Relaxed structures from a DFT study of Ta (Im-3m); in tension along [211]

They can include metastable forms, forms that only their symmetry keeps from distorting, and reference structures, such as a clean host or a free molecule. Many lattices were held, and may come from another functional.

The crystal (Ta), relaxed in r2SCAN with its tensile strain held at 1% and its other strains free:
{"group": "C2/m", "cell": {"a": 3.326, "b": 4.652, "c": 2.852, "beta": 125.02}, "sites": [["Ta", "2a", 0, 0, 0]]}

The crystal (Ta), relaxed in r2SCAN with its tensile strain held at 2.5% and its other strains free:
{"group": "C2/m", "cell": {"a": 3.362, "b": 4.626, "c": 2.84, "beta": 124.69}, "sites": [["Ta", "2a", 0, 0, 0]]}

The crystal (Ta), relaxed in r2SCAN with its tensile strain held at 5% and its other strains free:
{"group": "C2/m", "cell": {"a": 3.421, "b": 4.584, "c": 2.822, "beta": 124.14}, "sites": [["Ta", "2a", 0, 0, 0]]}

The crystal (Ta), relaxed in r2SCAN with its tensile strain held at 7.5% and its other strains free:
{"group": "C2/m", "cell": {"a": 3.479, "b": 4.543, "c": 2.803, "beta": 123.58}, "sites": [["Ta", "2a", 0, 0, 0]]}

The crystal (Ta), relaxed in r2SCAN with its tensile strain held at 10% and its other strains free:
{"group": "C2/m", "cell": {"a": 3.529, "b": 4.471, "c": 2.795, "beta": 122.82}, "sites": [["Ta", "2a", 0, 0, 0]]}

The crystal (Ta), relaxed in r2SCAN with its tensile strain held at 12.5% and its other strains free:
{"group": "C2/m", "cell": {"a": 3.586, "b": 4.4, "c": 2.792, "beta": 122.22}, "sites": [["Ta", "2a", 0, 0, 0]]}

The crystal (Ta), relaxed in r2SCAN with its tensile strain held at 15% and its other strains free:
{"group": "C2/m", "cell": {"a": 3.644, "b": 4.345, "c": 2.783, "beta": 121.68}, "sites": [["Ta", "2a", 0, 0, 0]]}

The crystal (Ta), relaxed in r2SCAN with its tensile strain held at 16.25% and its other strains free:
{"group": "C2/m", "cell": {"a": 3.708, "b": 4.271, "c": 2.81, "beta": 122.34}, "sites": [["Ta", "2a", 0, 0, 0]]}

The crystal (Ta), relaxed in r2SCAN with its tensile strain held at 8.75% and its other strains free:
{"group": "C2/m", "cell": {"a": 3.507, "b": 4.509, "c": 2.799, "beta": 123.26}, "sites": [["Ta", "2a", 0, 0, 0]]}

The crystal (Ta), relaxed in PBEsol with its tensile strain held at 1% and its other strains free:
{"group": "C2/m", "cell": {"a": 3.302, "b": 4.622, "c": 2.832, "beta": 124.98}, "sites": [["Ta", "2a", 0, 0, 0]]}

The crystal (Ta), relaxed in PBEsol with its tensile strain held at 2.5% and its other strains free:
{"group": "C2/m", "cell": {"a": 3.336, "b": 4.596, "c": 2.82, "beta": 124.61}, "sites": [["Ta", "2a", 0, 0, 0]]}

The crystal (Ta), relaxed in PBEsol with its tensile strain held at 5% and its other strains free:
{"group": "C2/m", "cell": {"a": 3.39, "b": 4.556, "c": 2.8, "beta": 123.95}, "sites": [["Ta", "2a", 0, 0, 0]]}

The crystal (Ta), relaxed in PBEsol with its tensile strain held at 7.5% and its other strains free:
{"group": "C2/m", "cell": {"a": 3.441, "b": 4.512, "c": 2.781, "beta": 123.22}, "sites": [["Ta", "2a", 0, 0, 0]]}

The crystal (Ta), relaxed in PBEsol with its tensile strain held at 10% and its other strains free:
{"group": "C2/m", "cell": {"a": 3.485, "b": 4.449, "c": 2.768, "beta": 122.3}, "sites": [["Ta", "2a", 0, 0, 0]]}

The crystal (Ta), relaxed in PBEsol with its tensile strain held at 12.5% and its other strains free:
{"group": "C2/m", "cell": {"a": 3.534, "b": 4.398, "c": 2.754, "beta": 121.52}, "sites": [["Ta", "2a", 0, 0, 0]]}

The crystal (Ta), relaxed in PBEsol with its tensile strain held at 15% and its other strains free:
{"group": "C2/m", "cell": {"a": 3.593, "b": 4.353, "c": 2.741, "beta": 121.01}, "sites": [["Ta", "2a", 0, 0, 0]]}

The crystal (Ta), relaxed in PBEsol with its tensile strain held at 18.75% and its other strains free:
{"group": "C2/m", "cell": {"a": 3.722, "b": 4.244, "c": 2.746, "beta": 121.35}, "sites": [["Ta", "2a", 0, 0, 0]]}

The crystal (Ta), relaxed in PBEsol with its tensile strain held at 17.5% and its other strains free:
{"group": "C2/m", "cell": {"a": 3.677, "b": 4.282, "c": 2.744, "beta": 121.18}, "sites": [["Ta", "2a", 0, 0, 0]]}

The crystal (Ta), relaxed in RPBE with its tensile strain held at 1% and its other strains free:
{"group": "C2/m", "cell": {"a": 3.361, "b": 4.701, "c": 2.882, "beta": 125.03}, "sites": [["Ta", "2a", 0, 0, 0]]}

The crystal (Ta), relaxed in RPBE with its tensile strain held at 2.5% and its other strains free:
{"group": "C2/m", "cell": {"a": 3.399, "b": 4.674, "c": 2.87, "beta": 124.73}, "sites": [["Ta", "2a", 0, 0, 0]]}

The crystal (Ta), relaxed in RPBE with its tensile strain held at 5% and its other strains free:
{"group": "C2/m", "cell": {"a": 3.46, "b": 4.631, "c": 2.852, "beta": 124.23}, "sites": [["Ta", "2a", 0, 0, 0]]}

The crystal (Ta), relaxed in RPBE with its tensile strain held at 7.5% and its other strains free:
{"group": "C2/m", "cell": {"a": 3.522, "b": 4.585, "c": 2.837, "beta": 123.73}, "sites": [["Ta", "2a", 0, 0, 0]]}

The crystal (Ta), relaxed in RPBE with its tensile strain held at 10% and its other strains free:
{"group": "C2/m", "cell": {"a": 3.579, "b": 4.515, "c": 2.83, "beta": 123.14}, "sites": [["Ta", "2a", 0, 0, 0]]}

The crystal (Ta), relaxed in RPBE with its tensile strain held at 12.5% and its other strains free:
{"group": "C2/m", "cell": {"a": 3.638, "b": 4.451, "c": 2.823, "beta": 122.6}, "sites": [["Ta", "2a", 0, 0, 0]]}

The crystal (Ta), relaxed in RPBE with its tensile strain held at 15% and its other strains free:
{"group": "C2/m", "cell": {"a": 3.701, "b": 4.389, "c": 2.818, "beta": 122.17}, "sites": [["Ta", "2a", 0, 0, 0]]}

The crystal (Ta), relaxed in RPBE with its tensile strain held at 16.57% and its other strains free:
{"group": "C2/m", "cell": {"a": 3.77, "b": 4.315, "c": 2.837, "beta": 122.69}, "sites": [["Ta", "2a", 0, 0, 0]]}

The crystal (Ta), relaxed in RPBE with its tensile strain held at 16.25% and its other strains free:
{"group": "C2/m", "cell": {"a": 3.756, "b": 4.331, "c": 2.833, "beta": 122.58}, "sites": [["Ta", "2a", 0, 0, 0]]}
